Relaxed crystal structures

CdBe2Se3 (Cmc21), relaxed in HSE06:
{"group": "Cmc2_1", "cell": {"a": 11.568, "b": 6.688, "c": 6.281}, "sites": [["Cd", "4a", 0, 0.3232, 0], ["Be", "8b", 0.1726, 0.8412, 0.0037], ["Se", "8b", 0.19, 0.8536, 0.3618], ["Se", "4a", 0, 0.2878, 0.4188]]}

Mg2HgCdS4 (I-42m), relaxed in HSE06:
{"group": "I-42m", "cell": {"a": 5.8, "c": 11.476}, "sites": [["Mg", "4d", 0, 0.5, 0.25], ["Hg", "2a", 0, 0, 0], ["Cd", "2b", 0, 0, 0.5], ["S", "8i", 0.2488, 0.2488, 0.3678]]}

KCdI3 (C2/c), relaxed in HSE06:
{"group": "C2/c", "cell": {"a": 16.039, "b": 14.883, "c": 8.395, "beta": 102.92}, "sites": [["K", "4e", 0, 0.1009, 0.25], ["K", "4e", 0, 0.7015, 0.25], ["Cd", "8f", 0.2092, 0.4116, 0.2676], ["I", "8f", 0.1138, 0.0919, 0.6594], ["I", "8f", 0.1404, 0.4433, 0.5524], ["I", "8f", 0.1375, 0.2542, 0.1268]]}

KCdI3 (Pnma), relaxed in HSE06:
{"group": "Pnma", "cell": {"a": 10.379, "b": 4.514, "c": 16.565}, "sites": [["K", "4c", 0.4442, 0.25, 0.824], ["Cd", "4c", 0.166, 0.25, 0.0538], ["I", "4c", 0.2805, 0.25, 0.2116], ["I", "4c", 0.1663, 0.25, 0.4907], ["I", "4c", 0.0216, 0.25, 0.897]]}

HgCd2Se2S (Cmc21), relaxed in HSE06:
{"group": "Cmc2_1", "cell": {"a": 12.895, "b": 7.425, "c": 7.005}, "sites": [["Hg", "4a", 0, 0.158, 0], ["Cd", "8b", 0.1617, 0.3285, 0.4848], ["Se", "8b", 0.1658, 0.3318, 0.8648], ["S", "4a", 0, 0.165, 0.3675]]}

HgCd2Se2S (P3m1), relaxed in HSE06:
{"group": "P3m1", "cell": {"a": 4.295, "c": 10.503}, "sites": [["Hg", "1a", 0, 0, 0], ["Se", "1a", 0, 0, 0.2535], ["Cd", "1b", "1/3", "2/3", 0.3408], ["S", "1b", "1/3", "2/3", 0.5839], ["Cd", "1c", "2/3", "1/3", 0.6559], ["Se", "1c", "2/3", "1/3", 0.9094]]}
